Relaxed structures: P4mm BaTiO3(110) on R-3m Ba3V2O8(01-12)

2 cells of BaTiO3(110) on 1 of Ba3V2O8(01-12), with [1-10] along [2-1-10]; the film is strained by +2.3% and −3.0% in the plane and +1.2% along its normal. The learned potential PET-MAD placed the film on the substrate, for up to three pairs of terminations. DFT then relaxed up to 6 Å on each side of the interface, with the rest of the substrate held and the rest of the film rigid, and the same atoms of each slab alone.

The interface (26 Ba, 74 O, 14 Ti and 8 V atoms), relaxed in r2SCAN+rVV10:
122
Lattice="5.7508 0 0 0 7.8337 0 0 0 51.84" pbc="T T F"
O 5.738 6.183 6.77
Ba 2.868 5.485 7.339
O 5.718 1.034 7.579
V 5.741 7.279 8.062
O 1.462 3.849 8.871
O 4.288 3.852 8.875
O 1.448 7.022 9.008
O 4.303 7.007 9.03
Ba 2.883 1.533 9.101
V 0 3.64 9.747
O 0.001 2.114 10.506
Ba 2.877 5.387 10.856
O 0 4.824 10.995
O 2.874 0.279 11.427
Ba 0.001 7.557 11.584
O 2.877 3.012 11.924
V 2.875 1.482 12.649
O 1.476 5.928 13.343
O 4.274 5.928 13.343
Ba 0 3.612 13.486
O 1.476 1.297 13.628
O 4.274 1.297 13.628
V 2.875 5.742 14.322
O 2.875 4.199 15.044
Ba 0 7.494 15.335
O 2.875 6.955 15.538
O 0 2.38 15.944
Ba 2.875 1.841 16.147
O 0 5.136 16.438
V 0 3.593 17.16
O 1.399 0.205 17.854
O 4.352 0.205 17.854
Ba 2.875 5.723 17.997
O 1.399 3.407 18.139
O 4.352 3.407 18.139
V 0 0.019 18.833
O 0.045 6.276 19.45
Ba 2.856 1.744 19.884
O 5.746 1.188 20.109
O 2.899 4.435 20.421
Ba 5.745 3.951 20.582
O 3.115 7.179 20.762
V 2.927 5.704 21.578
O 1.419 5.633 22.387
O 1.532 2.134 22.514
O 4.301 5.434 22.546
Ba 5.597 7.796 22.623
O 4.24 2.4 22.737
V 2.853 1.85 23.571
O 3.071 0.21 23.843
Ba 0.271 4.083 24.048
O 2.444 2.539 25.154
O 5.433 6.241 25.482
O 5.362 2.147 25.56
Ba 3.811 0.307 26.57
Ti 0.867 2.184 26.787
Ba 3.796 4.159 26.827
O 1.073 4.285 26.752
O 1.16 0.285 26.856
Ti 0.75 6.191 26.904
O 2.564 2.27 28.212
O 5.411 2.267 28.225
O 2.521 6.161 28.183
O 5.306 6.192 28.244
O 3.921 0.3 29.64
Ti 3.762 2.228 29.62
O 3.931 4.226 29.623
Ti 3.72 6.172 29.62
Ba 0.961 0.311 29.663
Ba 0.959 4.194 29.66
O 2.503 2.261 31.008
O 2.485 6.176 31.008
O 5.375 2.259 31.113
O 5.371 6.176 31.114
O 1.071 0.309 32.492
Ba 3.823 0.291 32.494
Ti 0.854 2.238 32.496
O 1.071 4.226 32.492
Ba 3.823 4.208 32.494
Ti 0.854 6.155 32.496
O 5.376 2.262 33.877
O 5.376 6.178 33.877
O 2.498 2.262 33.956
O 2.498 6.179 33.956
Ba 0.948 0.291 35.34
O 3.946 0.309 35.339
Ti 3.729 2.238 35.342
Ba 0.948 4.208 35.34
O 3.946 4.226 35.339
Ti 3.729 6.155 35.342
O 2.5 2.262 36.723
O 2.5 6.178 36.723
O 5.374 2.262 36.802
O 5.374 6.179 36.802
O 1.071 0.309 38.185
Ba 3.823 0.291 38.186
Ti 0.854 2.238 38.188
O 1.071 4.226 38.185
Ba 3.823 4.208 38.186
Ti 0.854 6.155 38.188
O 2.498 2.262 39.648
O 5.376 2.262 39.569
O 2.498 6.179 39.648
O 5.376 6.178 39.569
Ba 0.959 0.296 41.001
Ba 0.959 4.213 41.001
O 3.917 0.305 41.053
Ti 3.723 2.247 41.065
O 3.917 4.221 41.053
Ti 3.723 6.164 41.065
O 5.352 2.26 42.405
O 5.352 6.177 42.405
O 2.55 2.259 42.495
O 2.55 6.176 42.495
Ti 0.716 2.252 43.829
Ti 0.716 6.169 43.829
O 1.144 0.301 43.922
O 1.144 4.218 43.922
Ba 3.818 0.296 43.994
Ba 3.818 4.213 43.994
O 5.252 2.257 45.063
O 5.252 6.174 45.063

The strained slab of P4mm BaTiO3(110) alone (14 Ba, 42 O and 14 Ti atoms), relaxed in r2SCAN+rVV10:
70
Lattice="5.7508 0 0 0 7.8337 0 0 0 33.6" pbc="T T F"
O 5.252 2.251 7.09
O 5.252 6.168 7.09
O 1.157 0.292 8.227
Ba 3.844 0.292 8.169
O 1.157 4.209 8.227
Ba 3.844 4.209 8.169
Ti 0.734 2.251 8.308
Ti 0.734 6.167 8.308
O 2.571 2.251 9.641
O 2.571 6.168 9.641
O 5.377 2.251 9.742
O 5.377 6.168 9.742
Ba 0.98 0.29 11.127
O 3.935 0.294 11.083
Ti 3.743 2.247 11.078
Ba 0.98 4.207 11.127
O 3.935 4.211 11.083
Ti 3.743 6.164 11.078
O 2.497 2.253 12.466
O 2.497 6.17 12.467
O 5.38 2.253 12.582
O 5.38 6.17 12.582
O 1.08 0.304 13.956
Ba 3.832 0.286 13.958
Ti 0.863 2.233 13.959
O 1.08 4.22 13.956
Ba 3.832 4.203 13.958
Ti 0.863 6.15 13.959
O 5.385 2.256 15.341
O 5.385 6.173 15.341
O 2.507 2.257 15.419
O 2.507 6.174 15.419
Ba 0.957 0.286 16.804
O 3.955 0.304 16.802
Ti 3.738 2.233 16.805
Ba 0.957 4.203 16.804
O 3.955 4.22 16.802
Ti 3.738 6.15 16.805
O 2.509 2.256 18.187
O 2.509 6.173 18.187
O 5.383 2.257 18.266
O 5.383 6.174 18.266
O 1.08 0.304 19.649
Ba 3.832 0.286 19.65
O 1.08 4.22 19.649
Ba 3.832 4.203 19.65
Ti 0.863 2.233 19.652
Ti 0.863 6.15 19.652
O 5.385 2.256 21.033
O 5.385 6.173 21.033
O 2.507 2.257 21.112
O 2.507 6.174 21.112
Ba 0.968 0.291 22.464
O 3.926 0.299 22.517
Ti 3.732 2.242 22.529
Ba 0.968 4.208 22.464
O 3.926 4.216 22.517
Ti 3.732 6.159 22.529
O 5.361 2.255 23.869
O 5.361 6.172 23.869
O 2.559 2.254 23.959
O 2.559 6.171 23.959
Ti 0.725 2.247 25.293
Ti 0.725 6.163 25.293
O 1.153 0.296 25.386
O 1.153 4.213 25.386
Ba 3.827 0.291 25.458
Ba 3.827 4.208 25.458
O 5.261 2.252 26.527
O 5.261 6.169 26.527
